Relaxed crystal structures

Fe2O(AsO4) (C2/c), relaxed in HSE06:
{"group": "C2/c", "cell": {"a": 7.822, "b": 7.797, "c": 7.333, "beta": 120.63}, "sites": [["Fe", "4a", 0, 0, 0], ["Fe", "4d", 0.25, 0.25, 0.5], ["As", "4e", 0, 0.6209, 0.25], ["O", "4e", 0, 0.1, 0.25], ["O", "8f", 0.8018, 0.4917, 0.1306], ["O", "8f", 0.0285, 0.7452, 0.0814]]}
